Relaxed structures from a DFT study of the reaction Si-O + H2O → Si-OH + H-O of one molecule with one Si-O bond in amorphous La2Si2O7

They can include metastable forms, forms that only their symmetry keeps from distorting, and reference structures, such as a clean host or a free molecule. Many lattices were held, and may come from another functional. Learned potentials proposed many of the starting structures, and made any amorphous part.

A cell of the film with the gas or its products, at a minimum along the reaction's path (2 H, 20 La, 71 O and 20 Si atoms), relaxed in r2SCAN+rVV10:
113
Lattice="11.8146 0.2902 0.0813 0.3112 12.132 0.1225 0.0809 0.1179 11.0929" pbc="T T T"
O 6.537 8.07 0.284
O 3.931 8.481 0.273
O 7.141 2.322 0.399
La 8.553 6.771 0.645
Si 5.127 7.326 0.586
O 11.236 1.961 0.753
La 3.421 3.263 0.844
O 11.005 11.251 0.802
O 1.065 3.703 1.002
O 9.732 8.986 1.009
Si 3.585 9.96 0.973
O 4.977 10.707 1.279
La 0.65 5.956 1.426
O 7.93 11.699 1.433
O 7.235 4.894 1.509
Si 6.911 3.324 1.697
La 0.93 12.093 1.997
O 5.394 2.907 2.101
O 2.97 5.373 2.153
O 5.046 7.117 2.222
La 5.684 0.42 2.417
O 2.943 1.22 2.381
O 2.747 9.661 2.372
O 10.675 5.916 2.934
O 8.132 7.294 2.91
La 9.54 10.643 2.853
O 10.184 0.578 3.031
O 7.851 2.891 2.962
Si 4.014 6.165 3.062
O 1.076 7.561 3.09
O 12.022 10.368 3.242
Si 1.464 9.089 3.31
O 6.839 9.718 3.305
Si 2.908 0.711 3.932
Si 7.5 8.394 3.907
O 4.928 5.069 3.958
La 7.472 5.276 3.989
O 3.517 7.129 4.244
O 4.415 11.725 4.196
O 1.441 0.122 4.264
O 7.117 0.361 4.363
La 4.63 9.305 4.428
La 9.363 1.96 4.506
Si 10.736 5.588 4.512
O 9.538 4.525 4.807
O 8.827 8.987 4.764
O 2.119 9.241 4.804
O 3.25 1.976 4.94
O 6.501 7.575 4.865
O 0.338 4.819 5.041
O 10.575 7.063 5.415
Si 4.424 4.929 5.523
La 1.641 6.864 5.67
O 2.876 4.785 5.831
Si 6.702 0.463 5.913
H 5.641 6.803 5.939
O 5.13 3.546 6.043
Si 9.614 8.254 5.99
Si 4.199 2.212 6.241
La 1.133 10.705 6.321
O 5.248 0.996 6.354
O 4.999 6.184 6.399
O 7.383 4.958 6.471
O 10.89 12.249 6.527
O 7.93 1.299 6.585
O 10.621 2.718 6.656
H 7.767 5.825 6.714
O 4.89 9.449 6.711
O 6.989 11.11 6.793
La 1.109 3.45 6.936
O 10.353 9.374 6.865
O 8.565 7.499 7.002
Si 11.006 1.34 7.436
O 1.131 8.4 7.385
O 3.282 2.317 7.542
O 0.77 1.054 7.627
Si 5.901 10.167 7.693
La 8.497 3.447 7.844
O 1.178 5.554 7.932
La 9.191 11.297 7.906
O 2.502 10.85 8.057
O 10.221 5.186 8.335
O 7.082 9.198 8.394
Si 7.915 7.77 8.502
O 3.384 6.833 8.566
O 10.019 1.116 8.707
La 11.237 7.491 8.714
La 5.217 5.264 8.753
O 7.127 6.477 8.956
O 5.314 10.914 8.997
La 3.029 0.477 9.123
O 6.381 3.163 9.066
Si 2.249 5.824 9.166
La 2.438 8.961 9.27
O 7.244 0.675 9.624
O 9.084 8.076 9.562
O 2.969 4.477 9.688
O 11.881 3.702 9.759
Si 10.475 4.593 9.824
Si 6.342 1.935 10.118
O 9.27 3.569 10.135
O 11.722 9.407 10.113
O 9.38 10.81 10.122
O 1.383 6.732 10.22
O 4.859 1.565 10.641
O 1.904 1.747 10.767
O 10.644 5.845 10.859
O 4.96 6.067 10.936
La 6.989 10.491 10.854
Si 10.57 10.079 11.015
La 9.314 1.147 11.056
Si 0.628 2.695 11.05
O 2.671 10.845 11.065

A cell of the film after the reaction (2 H, 20 La, 71 O and 20 Si atoms), relaxed in r2SCAN+rVV10:
113
Lattice="11.8146 0.2902 0.0813 0.3112 12.132 0.1225 0.0809 0.1179 11.0929" pbc="T T T"
Si 0.501 2.593 0.042
O 7.015 2.664 0.082
O 4.137 8.444 0.308
O 6.743 8.031 0.445
Si 5.319 7.307 0.68
O 10.953 11.359 0.711
O 11.127 2.052 0.827
La 8.797 6.8 0.857
O 10.132 8.866 0.875
La 3.434 3.184 0.986
Si 3.666 9.908 0.981
O 1.062 3.701 1.086
O 4.995 10.778 1.254
La 0.701 5.97 1.421
O 7.962 11.562 1.472
Si 7.012 3.206 1.647
O 7.457 4.771 1.809
La 0.861 12.131 1.998
O 5.514 2.807 2.147
O 2.998 5.432 2.131
O 5.181 7.021 2.306
O 8.078 2.218 2.377
O 2.924 9.539 2.414
La 5.769 0.305 2.55
O 2.921 1.252 2.48
La 9.708 10.444 2.726
O 10.553 6.056 2.947
O 0.317 9.968 2.871
O 8.213 7.762 3.004
Si 4.033 6.16 3.101
O 1.214 7.487 3.109
O 10.179 0.338 3.175
Si 1.555 9.04 3.256
O 6.665 9.966 3.555
O 4.854 4.952 3.933
Si 2.815 0.658 3.994
La 7.351 5.602 4.026
Si 7.479 8.702 4.097
O 3.632 7.113 4.338
O 4.339 11.714 4.303
O 1.659 12.15 4.333
O 6.781 0.518 4.612
La 9.046 1.687 4.571
Si 10.649 6.002 4.57
La 4.549 9.367 4.632
O 2.043 9.277 4.802
O 6.533 7.762 5.006
O 8.777 9.347 4.963
O 3.007 1.854 5.117
O 0.186 5.042 5.094
O 9.301 5.392 5.224
O 10.799 7.589 5.233
O 7.508 3.541 5.272
H 6.623 3.161 5.438
Si 4.413 4.784 5.505
La 1.664 6.931 5.69
O 2.885 4.851 5.896
O 4.988 3.336 5.983
Si 9.76 8.57 6.021
H 5.64 6.69 6.089
Si 6.429 0.383 6.182
O 5.457 5.754 6.348
Si 3.972 2.125 6.39
La 0.959 10.759 6.354
O 10.731 12.397 6.505
O 4.962 0.875 6.701
O 10.364 2.826 6.709
O 7.724 1.09 6.831
O 10.532 9.66 6.896
O 6.732 10.938 6.858
La 0.903 3.586 6.984
O 8.881 7.674 7.047
O 4.672 9.177 6.971
O 1.248 8.437 7.395
Si 10.832 1.446 7.47
O 0.616 1.217 7.555
La 8.485 4.074 7.56
O 3.096 2.476 7.672
Si 5.79 9.931 7.819
O 1.236 5.637 8.047
O 2.465 11.013 7.973
La 9.104 11.374 7.972
O 10.47 5.279 8.274
O 7.245 6.172 8.414
Si 7.974 7.598 8.424
O 7 8.95 8.432
O 3.511 6.787 8.576
O 6.499 3.132 8.673
O 10.01 1.048 8.81
La 11.319 7.638 8.787
La 5.16 5.115 8.925
La 2.73 9.056 9.1
O 5.19 10.67 9.125
La 2.946 0.547 9.168
Si 2.294 5.929 9.268
O 9.005 7.768 9.643
O 7.085 0.641 9.719
O 11.923 3.69 9.797
Si 10.55 4.634 9.772
Si 6.307 2.062 9.886
O 9.262 3.701 9.93
O 2.951 4.62 9.948
O 11.783 9.691 9.853
O 9.286 10.67 10.139
O 4.745 1.932 10.329
O 1.484 6.951 10.266
O 1.82 1.683 10.907
O 10.764 5.841 10.86
Si 10.664 10.164 10.896
La 6.971 10.453 10.874
O 5.267 6.051 10.987
O 2.712 10.731 11.068
La 9.163 1.28 11.157

A cell of the film with the gas or its products, at a minimum along the reaction's path (2 H, 20 La, 71 O and 20 Si atoms), relaxed in r2SCAN+rVV10:
113
Lattice="11.6534 -0.298 -0.0912 -0.302 11.5676 0.1782 -0.0929 0.1776 11.7196" pbc="T T T"
La 6.521 5.526 0.148
O 1.077 7.404 0.166
Si 3.02 10.826 0.173
O 1.254 2.236 0.368
O 4.798 3.509 0.454
La 8.268 2.015 0.706
Si 0.266 3.465 0.709
La 9.242 8.672 0.766
O 9.882 11.096 1.132
O 10.668 5.945 1.209
O 5.419 7.986 1.34
H 2.157 1.942 1.499
La 3.082 7.294 1.547
O 6.101 1.427 1.7
O 3.607 11.012 1.673
Si 5.535 2.932 1.763
O 6.894 3.867 1.832
H 3.464 1.182 1.941
O 2.915 1.958 2.172
O 7.429 6.58 2.219
O 0.223 3.798 2.322
O 7.607 9.195 2.331
Si 10.03 -0.059 2.528
O 3.913 5.438 2.488
Si 6.542 7.954 2.517
O 8.515 0.446 2.775
O 11.083 1.183 2.804
O 9.248 3.079 2.822
Si 10.947 6.392 2.768
O 10.29 7.884 2.853
Si 10.762 2.749 3.198
O 2.842 8.963 3.211
Si 3.098 10.557 3.159
O 4.937 3.081 3.282
O 0.878 6.854 3.264
O 1.599 11.192 3.342
O 10.222 10.361 3.715
Si 4.239 4.523 3.76
La 7.894 4.796 3.757
O 10.315 5.372 3.835
La 6.472 0.735 4.055
O 6.17 8.041 4.104
La 0.532 9.318 4.16
O 4.046 11.22 4.265
La 1.88 1.596 4.479
O 2.886 4.046 4.566
La 8.558 8.961 4.622
O 11.317 2.838 4.727
O 5.38 5.163 4.719
La 0.903 5.203 5.162
O 7.173 2.522 5.491
O 8.208 6.701 5.542
O 8.088 11.13 5.698
O 10.578 8.441 5.787
O 3.483 1.623 6.012
O 0.987 10.892 6.021
O 8.768 4.316 6.186
La 5.733 7.016 6.265
O 1.238 7.599 6.409
O 5.695 11.144 6.415
O 3.371 6.098 6.483
La 9.644 1.41 6.623
Si 9.061 5.863 6.629
O 10.72 5.993 6.602
O 3.676 8.675 6.691
Si 7.399 3.49 6.789
Si 11.336 7.512 6.833
O 0.645 1.502 6.903
Si 7.116 10.651 6.936
La 4.019 3.673 6.962
La 3.483 11.048 6.993
O 1.56 3.93 7.14
Si 2.752 7.443 7.099
O 6.262 4.547 7.163
O 7.329 9.059 7.179
Si 0.303 11.406 7.417
O 10.396 10.968 7.716
Si 0.717 2.82 7.94
O 7.947 -0.023 8.038
O 8.084 2.692 7.996
O 10.813 2.919 8.034
O 8.642 6.2 8.137
O 11.255 8.04 8.312
O 1.345 10.97 8.582
O 4.456 2 8.824
O 5.206 7.169 8.785
O 2.581 7.296 8.758
La 8.983 8.45 9.073
O 4.7 10.844 9.143
O 3.697 4.867 9.177
O 1.274 2.309 9.356
Si 3.902 6.442 9.446
Si 5.018 0.741 9.648
La 9.407 4.19 9.55
Si 7.894 0.168 9.678
La 1.044 9.132 10.114
O 6.546 0.955 10.223
O 9.112 1.069 10.201
O 10.618 6.171 10.326
O 7.571 10.217 10.427
La 5.526 8.903 10.566
O 10.501 9.509 10.625
La 11.375 0.449 10.738
La 3.063 3.144 10.653
O 3.975 0.696 10.945
O 7.764 4.074 11.024
O 4.066 6.744 11.035
O 7.66 7.628 10.957
O 3.327 9.529 11.347
O 10.411 2.975 11.664
O 0.81 4.991 11.73
Si -0.096 6.393 11.697
O 1.337 11.097 11.692

A cell of the film after the reaction (2 H, 20 La, 71 O and 20 Si atoms), relaxed in r2SCAN+rVV10:
113
Lattice="11.6534 -0.298 -0.0912 -0.302 11.5676 0.1782 -0.0929 0.1776 11.7196" pbc="T T T"
O 10.627 2.742 0
La 6.497 5.529 0.048
O 0.99 4.802 0.087
O 1.173 7.418 0.122
Si 3.064 10.798 0.244
O 4.8 3.474 0.301
O 1.412 2.24 0.566
La 8.277 2.06 0.729
La 9.261 8.609 0.655
Si 0.371 3.445 0.813
O 10.735 6.049 1.159
O 9.934 11.099 1.172
O 5.503 7.948 1.268
La 3.13 7.316 1.496
O 6.137 1.495 1.651
Si 5.423 2.936 1.684
O 3.723 10.841 1.714
O 7.657 6.602 1.863
H 1.541 0.521 2
O 6.642 3.998 1.967
O 7.74 9.128 2.308
O 0.19 3.909 2.394
O 3.844 5.447 2.45
Si 6.689 7.877 2.379
Si 10.021 0.012 2.538
O 8.491 0.484 2.75
Si 10.998 6.556 2.706
O 10.441 8.088 2.721
O 10.953 1.348 2.774
O 9.141 3.263 2.798
O 1.614 0.159 2.901
O 4.438 2.924 3.002
Si 10.641 2.901 3.199
O 0.925 6.968 3.231
Si 4.031 10.18 3.191
O 3.034 8.91 3.294
H 2.931 0.071 3.459
O 5.569 10.131 3.57
Si 4.079 4.43 3.661
La 7.807 5.054 3.706
O 10.287 5.591 3.779
O 10.243 10.522 3.804
O 6.424 7.501 3.939
La 6.466 0.761 3.989
La 0.654 9.547 4.013
O 3.445 11.375 4.225
O 2.703 4.081 4.498
La 8.556 9.087 4.585
La 1.654 1.831 4.656
O 11.153 2.974 4.747
O 5.257 4.86 4.682
La 0.817 5.351 5.115
O 7.177 2.546 5.578
O 10.692 8.508 5.573
O 8.252 6.903 5.698
O 7.955 11.207 5.674
O 3.352 1.724 6.048
O 0.936 11.002 5.975
O 8.725 4.449 6.12
La 5.733 7.043 6.234
O 3.393 6.187 6.431
O 1.272 7.679 6.355
O 5.542 11.293 6.389
La 9.505 1.509 6.614
O 10.738 6.103 6.577
Si 9.087 5.943 6.682
Si 11.36 7.634 6.719
O 3.683 8.786 6.688
Si 7.386 3.625 6.782
O 0.48 1.538 6.916
La 4.007 3.761 6.909
Si 6.957 10.765 6.908
O 1.529 3.909 7.045
O 6.249 4.706 7.115
Si 2.77 7.532 7.059
La 3.371 11.175 7.069
O 7.154 9.175 7.18
Si 0.163 11.425 7.371
O 10.247 10.928 7.57
Si 0.625 2.896 7.907
O 10.746 3.079 7.928
O 7.832 0.107 7.997
O 8.062 2.889 8.038
O 8.721 6.199 8.218
O 11.234 8.195 8.186
O 1.194 11.042 8.565
O 5.176 7.163 8.703
O 2.568 7.351 8.712
O 4.377 1.993 8.831
La 8.959 8.6 8.944
O 3.627 4.89 9.119
O 4.684 10.889 9.152
O 1.115 2.4 9.359
Si 3.869 6.459 9.389
Si 7.871 0.25 9.648
La 9.481 4.235 9.599
Si 4.991 0.775 9.687
La 1.027 9.159 10.085
O 6.53 1.025 10.227
O 9.124 1.119 10.158
O 10.796 6.15 10.271
O 7.568 10.285 10.354
La 5.534 8.919 10.458
La 2.981 3.145 10.625
O 10.509 9.567 10.562
La 11.397 0.492 10.829
O 7.645 7.678 10.771
O 3.969 0.696 10.998
O 4.074 6.757 10.973
O 7.834 4.099 11.126
O 3.328 9.533 11.294
Si 0.015 6.389 11.687
O 1.364 11.091 11.808

A cell of the film with the gas or its products, at a minimum along the reaction's path (2 H, 20 La, 71 O and 20 Si atoms), relaxed in r2SCAN+rVV10:
113
Lattice="11.6534 -0.298 -0.0912 -0.302 11.5676 0.1782 -0.0929 0.1776 11.7196" pbc="T T T"
O 10.574 2.812 0.012
O 0.988 7.57 0.116
O 4.893 3.311 0.258
La 6.35 5.57 0.322
O 1.418 2.498 0.472
La 8.234 2.135 0.782
Si 0.318 3.629 0.761
La 9.062 8.895 0.785
O 10.484 6.227 1.155
O 9.846 11.23 1.219
O 5.292 8.069 1.492
La 2.968 7.33 1.56
O 3.636 11.251 1.595
O 6.147 1.369 1.735
Si 5.395 2.786 1.689
O 6.619 3.847 2.033
O 3.955 5.33 2.149
O 7.318 6.665 2.308
O 0.17 4.038 2.359
O 7.464 9.306 2.485
Si 10.025 0.128 2.601
Si 10.765 6.642 2.72
Si 6.428 8.032 2.656
O 11.05 1.406 2.78
O 9.176 3.283 2.787
O 10.13 8.144 2.846
O 8.52 0.619 2.871
O 4.335 2.852 2.944
O 0.699 7.119 3.137
O 2.73 9.242 3.063
Si 3.106 10.829 3.061
Si 10.686 2.965 3.19
O 1.646 11.545 3.263
Si 4.064 4.433 3.487
La 7.732 4.89 3.823
O 10.195 5.601 3.799
O 10.229 10.602 3.835
La 6.477 0.753 4.099
La 0.509 9.575 4.054
O 3.056 7.015 4.211
H 3.185 7.993 4.198
O 4.102 11.242 4.24
O 2.673 4.197 4.347
O 6.105 8.037 4.259
La 1.787 1.827 4.456
O 5.224 4.867 4.53
O 11.204 3.043 4.727
La 8.586 9.053 4.667
H 3.611 6.623 4.917
La 0.819 5.448 5.002
O 7.156 2.578 5.545
O 8.22 6.816 5.616
O 10.698 8.505 5.689
O 8.079 11.189 5.745
O 3.49 1.781 5.858
O 1 11.077 5.942
O 8.768 4.392 6.157
La 5.883 7.183 6.519
O 1.283 7.607 6.491
O 5.704 11.18 6.461
La 9.629 1.538 6.606
O 10.717 6.1 6.626
O 3.576 6.244 6.621
Si 9.077 5.92 6.654
O 3.651 8.821 6.743
O 0.644 1.675 6.849
Si 7.393 3.602 6.795
La 4.023 3.801 6.844
Si 11.369 7.613 6.825
O 6.272 4.72 7.045
Si 7.13 10.73 7.008
La 3.472 11.214 6.956
O 1.564 4.09 7.079
Si 2.796 7.55 7.177
O 7.358 9.139 7.287
Si 0.307 11.57 7.347
O 10.398 11.121 7.601
Si 0.684 3.006 7.884
O 10.776 3.103 7.968
O 7.966 0.085 8.084
O 8.037 2.861 8.054
O 8.599 6.2 8.161
O 11.218 8.19 8.281
O 1.35 11.113 8.5
O 4.447 2.012 8.637
O 2.605 7.393 8.824
O 5.228 7.306 8.882
O 4.721 10.892 9.117
O 3.771 4.963 9.179
La 8.978 8.4 9.205
O 1.176 2.466 9.325
Si 3.917 6.532 9.497
Si 5.013 0.818 9.557
La 9.363 4.24 9.633
Si 7.885 0.285 9.722
La 0.995 9.329 10.104
O 6.513 1.077 10.184
O 9.087 1.211 10.255
O 10.476 6.353 10.296
O 7.551 10.351 10.523
La 3.032 3.204 10.571
La 5.477 9.031 10.656
O 10.439 9.602 10.665
O 3.926 0.803 10.811
La 11.378 0.689 10.882
O 4.046 6.819 11.092
O 7.521 7.736 11.062
O 7.786 4.233 11.217
O 3.259 9.662 11.363
O 0.658 5.204 11.736
Si -0.235 6.603 11.676
O 1.307 11.277 11.667
Si 2.903 11.171 11.862

A cell of the film with the gas or its products, at a minimum along the reaction's path (2 H, 20 La, 71 O and 20 Si atoms), relaxed in r2SCAN+rVV10:
113
Lattice="11.6534 -0.298 -0.0912 -0.302 11.5676 0.1782 -0.0929 0.1776 11.7196" pbc="T T T"
O 10.661 2.742 0.094
La 6.5 5.578 0.166
O 0.974 4.89 0.263
O 4.785 3.627 0.38
O 1.502 2.3 0.622
La 8.256 2.09 0.797
Si 0.423 3.458 0.878
La 9.252 8.834 0.909
O 9.699 11.324 1.144
O 10.73 6.164 1.248
O 5.354 7.852 1.264
La 2.849 7.283 1.383
O 6.028 1.497 1.671
Si 5.396 2.976 1.716
O 3.202 11.345 1.722
O 6.709 3.922 2
O 7.392 6.571 2.24
O 1.287 9.584 2.2
O 7.433 9.192 2.373
O 0.284 3.774 2.504
Si 6.44 7.893 2.466
Si 9.882 0.046 2.563
O 3.63 5.563 2.596
O 9.25 3.139 2.803
Si 2.612 10.282 2.792
O 8.397 0.578 2.874
Si 10.893 6.477 2.858
O 11.011 1.181 2.962
O 4.407 3.041 3.026
O 10.088 7.874 3.06
O 3.506 8.929 3.082
Si 10.729 2.79 3.291
O 0.782 7.001 3.458
H 4.349 8.807 3.557
O 9.973 10.311 3.578
Si 3.996 4.516 3.741
La 7.884 4.826 3.813
O 10.293 5.342 3.837
O 5.907 7.949 4.029
La 6.37 0.932 4.069
O 2.262 10.993 4.202
La 0.246 9.497 4.341
La 1.879 1.698 4.394
H 5.469 9.52 4.508
O 2.675 4.034 4.623
O 5.195 4.967 4.733
La 8.295 9.042 4.682
O 5.237 10.447 4.723
O 11.209 2.859 4.848
O 7.223 2.734 5.287
La 0.772 5.304 5.279
O 3.768 1.568 5.548
O 8.047 6.78 5.591
O 8.041 11.214 5.752
O 0.081 11.589 5.832
O 10.35 8.642 6.024
O 8.689 4.443 6.307
La 5.596 6.929 6.338
O 3.208 6.139 6.431
La 9.775 1.39 6.513
O 1.083 7.778 6.518
O 10.569 6.146 6.643
O 3.649 8.631 6.598
Si 7.372 3.466 6.738
Si 8.914 5.997 6.723
La 3.718 10.993 6.728
O 6.143 0.262 6.766
La 3.909 3.612 6.912
Si 11.172 7.646 6.975
Si 7.084 10.835 7.036
O 1.31 1.772 7.131
Si 2.639 7.493 7.092
O 7 9.205 7.092
Si 0.747 0.18 7.238
O 6.162 4.415 7.2
O 1.527 4.266 7.332
O 8.082 2.528 7.821
O 10.796 2.984 7.836
O 1.543 10.688 7.933
Si 0.739 3.063 8.042
O 11.112 0.02 8.119
O 8.475 6.342 8.217
O 8.004 11.299 8.35
O 11.064 8.058 8.492
O 4.135 1.864 8.669
O 2.541 7.346 8.744
O 5.16 7.17 8.775
O 4.506 10.739 9.136
O 3.69 4.872 9.177
La 8.787 8.61 9.18
Si 3.838 6.455 9.429
Si 4.919 0.702 9.469
La 9.328 4.057 9.514
O 1.013 2.708 9.588
Si 7.867 0.267 9.687
O 6.468 1.094 9.779
La 0.974 9.355 10.03
O 8.979 1.281 10.273
O 10.535 5.811 10.377
La 5.404 8.971 10.638
O 7.397 10.414 10.644
La 3.042 3.096 10.663
O 10.396 9.593 10.709
La 11.28 0.672 10.753
O 4.191 0.744 10.975
O 3.976 6.806 11.011
O 7.638 7.768 11.02
O 7.777 4.116 11.132
O 1.417 11.443 11.211
O 0.901 7.593 11.548
O 3.245 9.652 11.538
Si -0.134 6.356 11.68
Si 2.885 11.209 11.845

A cell of the film after the reaction (2 H, 20 La, 71 O and 20 Si atoms), relaxed in r2SCAN+rVV10:
113
Lattice="11.6534 -0.298 -0.0912 -0.302 11.5676 0.1782 -0.0929 0.1776 11.7196" pbc="T T T"
O 10.522 2.679 0.091
Si 0.06 6.186 0.098
O 1.183 7.339 0.113
O 0.877 4.746 0.171
Si 2.937 11.018 0.227
O 4.7 3.521 0.333
O 1.351 2.223 0.629
La 8.165 2.027 0.727
La 9.327 8.43 0.741
Si 0.275 3.381 0.895
O 5.515 7.657 1.203
O 9.905 10.937 1.215
O 10.788 6.112 1.353
La 3.106 7.441 1.549
O 6.027 1.533 1.716
Si 5.291 2.968 1.725
O 7.738 6.466 1.836
O 3.279 11.398 1.778
O 6.494 4.035 2.038
O 7.58 9.043 2.182
Si 6.703 7.67 2.304
O 1.676 9.393 2.381
Si 9.94 -0.093 2.542
O 0.062 3.819 2.478
O 3.538 5.507 2.596
O 8.41 0.396 2.68
O 10.928 1.207 2.813
O 9.016 3.067 2.916
Si 2.894 10.313 2.922
O 4.257 2.959 3.007
Si 10.856 6.458 2.956
H 6.541 10.102 3.024
O 10.129 7.911 3.057
O 4.026 9.166 3.199
Si 10.547 2.757 3.279
O 0.721 6.935 3.627
H 4.937 9.527 3.583
Si 3.868 4.434 3.727
La 7.733 4.973 3.782
O 10.153 5.35 3.885
O 6.378 7.372 3.865
O 6.108 10.215 3.906
O 10.107 10.433 3.853
La 6.505 0.945 4.055
La 0.358 9.407 4.326
O 2.477 11.088 4.265
La 1.705 1.636 4.527
O 2.539 3.976 4.598
La 8.335 9.07 4.668
O 11.056 2.793 4.829
O 5.058 4.843 4.75
La 0.662 5.203 5.31
O 7.069 2.634 5.635
O 8.08 6.85 5.733
O 7.961 11.352 5.735
O 3.346 1.643 5.934
O 10.354 8.575 5.981
O 0.655 11.044 6.069
O 8.65 4.45 6.232
La 5.575 6.997 6.218
O 5.466 11.371 6.348
O 3.19 6.165 6.432
O 1.086 7.759 6.447
O 3.561 8.737 6.593
La 9.483 1.567 6.704
O 10.609 6.097 6.668
Si 8.95 5.968 6.761
La 3.912 3.722 6.925
Si 7.294 3.662 6.88
Si 11.199 7.619 6.934
Si 6.888 10.859 6.886
O 0.504 1.601 7.018
La 3.267 11.097 7.014
Si 2.619 7.531 7.057
O 7.088 9.26 7.104
O 6.144 4.743 7.164
O 1.52 3.974 7.294
Si 0.098 11.51 7.525
O 10.218 11.099 7.923
O 7.713 0.19 7.997
Si 0.571 2.918 8.038
O 10.701 3.148 7.991
O 7.958 2.917 8.13
O 8.609 6.255 8.295
O 11.169 8.073 8.437
O 1.221 11.001 8.575
O 5.092 7.233 8.681
O 2.483 7.394 8.714
O 4.266 2.051 8.757
La 8.878 8.694 8.998
O 4.528 10.927 9.138
O 3.61 4.943 9.165
Si 3.798 6.524 9.389
O 0.976 2.387 9.499
Si 7.743 0.315 9.64
Si 4.868 0.837 9.624
La 9.414 4.266 9.671
O 6.395 1.081 10.195
O 8.98 1.166 10.216
La 0.994 9.185 10.181
O 7.442 10.344 10.313
O 10.606 6.13 10.508
La 5.483 8.961 10.521
La 2.852 3.22 10.666
O 10.433 9.519 10.651
O 7.59 7.739 10.812
La 11.257 0.473 10.868
O 3.892 0.854 10.961
O 3.97 6.875 10.963
O 7.758 4.08 11.175
O 1.29 11.188 11.539
O 3.407 9.714 11.572
La 6.306 5.684 11.736

A cell of the film after the reaction (2 H, 20 La, 71 O and 20 Si atoms), relaxed in r2SCAN+rVV10:
113
Lattice="11.8269 -0.1896 -0.4347 -0.1991 11.0832 0.3887 -0.4164 0.3654 11.9932" pbc="T T T"
La 5.782 4.273 0.087
O 10.105 10.379 0.202
O 10.434 5.766 0.34
O 3.452 3.691 0.692
O 0.639 3.998 0.781
O 4.716 6.597 1.003
La 11.491 1.044 1.348
La 7.89 9.92 1.293
Si 2.102 3.885 1.565
O 6.473 2.604 1.655
O 8.727 0.998 1.814
O 7.056 7.689 1.799
O 9.892 8.094 1.845
La 3.972 1.248 1.852
O 1.056 8.398 1.905
La 8.742 5.985 2.081
O 1.476 11.098 2.138
O 1.873 2.422 2.261
Si 5.758 6.859 2.255
O 3.45 9.639 2.414
Si 7.825 2.162 2.474
O 6.234 5.348 2.61
O 8.897 3.485 2.653
Si 1.799 9.63 2.667
O 5.947 10.257 2.692
O 2.113 4.972 2.771
O 10.974 10.254 3.107
O 11.338 2.425 3.285
O 10.788 5.133 3.331
Si 10.113 8.862 3.259
Si 4.766 9.342 3.317
O 4.971 7.722 3.376
Si 10.279 3.594 3.626
La 1.038 6.827 3.754
O 8.671 9.424 3.76
O 4.146 2.339 3.859
O 7.328 1.861 4.002
O 1.642 9.303 4.256
O 10.903 7.926 4.352
La 2.007 3.06 4.574
La 5.784 3.862 4.568
O 8.332 6.482 4.581
O 4.641 9.905 4.827
La 7.04 10.626 5.019
O 9.868 3.595 5.184
O 3.646 4.508 5.532
O 2.816 7.091 5.642
La 10.949 10.392 5.57
O 1.115 5.166 5.75
La 10.375 5.881 5.882
O 6.029 6.045 5.913
Si 7.429 6.884 5.875
Si 2.634 5.589 6.198
O 7.027 8.446 6.256
La 2.906 9.383 6.251
O 8.948 11.09 6.327
O 7.268 3.4 6.558
O -0.189 1.573 6.792
O 2.341 2.264 6.821
La 9.347 2.092 6.916
O 6.744 0.117 7.174
O 8.378 6.472 7.183
O 10.367 8.988 7.315
O 1.222 10.706 7.304
Si 1.269 1.18 7.376
O 5.249 2.314 7.74
O 3.821 11.073 7.662
Si 5.369 0.64 7.785
O 3.005 5.525 7.808
O 10.161 4.468 7.865
La 5.094 6.86 7.923
Si 6.532 3.345 7.968
O -0.039 7.04 8.147
La 8.238 9.454 8.262
Si 11.101 8.118 8.46
O 3.268 8.396 8.45
O 6.051 4.724 8.642
La 3.103 3.337 8.762
O 11.028 2.358 8.867
Si 11.249 3.983 8.949
O 1.539 1.301 9.01
O 7.653 2.615 8.991
H 0.049 2.062 9.174
O 6.852 7.669 9.305
O 5.216 0.355 9.411
O 1.005 4.43 9.381
O 9.398 11.126 9.44
La 8.42 5.668 9.46
O 9.88 7.696 9.493
La 1.791 6.796 9.651
O 0.416 9.031 9.818
La 2.666 10.215 9.822
O 10.556 4.598 10.312
Si 10.113 0.562 10.462
H 0.562 1.085 10.451
O 4.746 2.807 10.475
O 4.155 6.343 10.489
Si 7.85 2.475 10.658
Si 5.205 1.278 10.775
O 9.368 1.97 10.926
Si 6.839 7.944 10.94
O -0.069 0.847 11.159
O 6.819 1.293 11.193
O 7.581 3.93 11.222
O 7.991 9.007 11.238
O 2.75 8.44 11.31
O 5.374 8.624 11.261
Si 4.101 7.625 11.52
Si 11.237 5.373 11.604
O 7.055 6.464 11.57
O 0.41 6.716 11.568
O 4.174 0.553 11.735
La 10.751 8.51 11.72
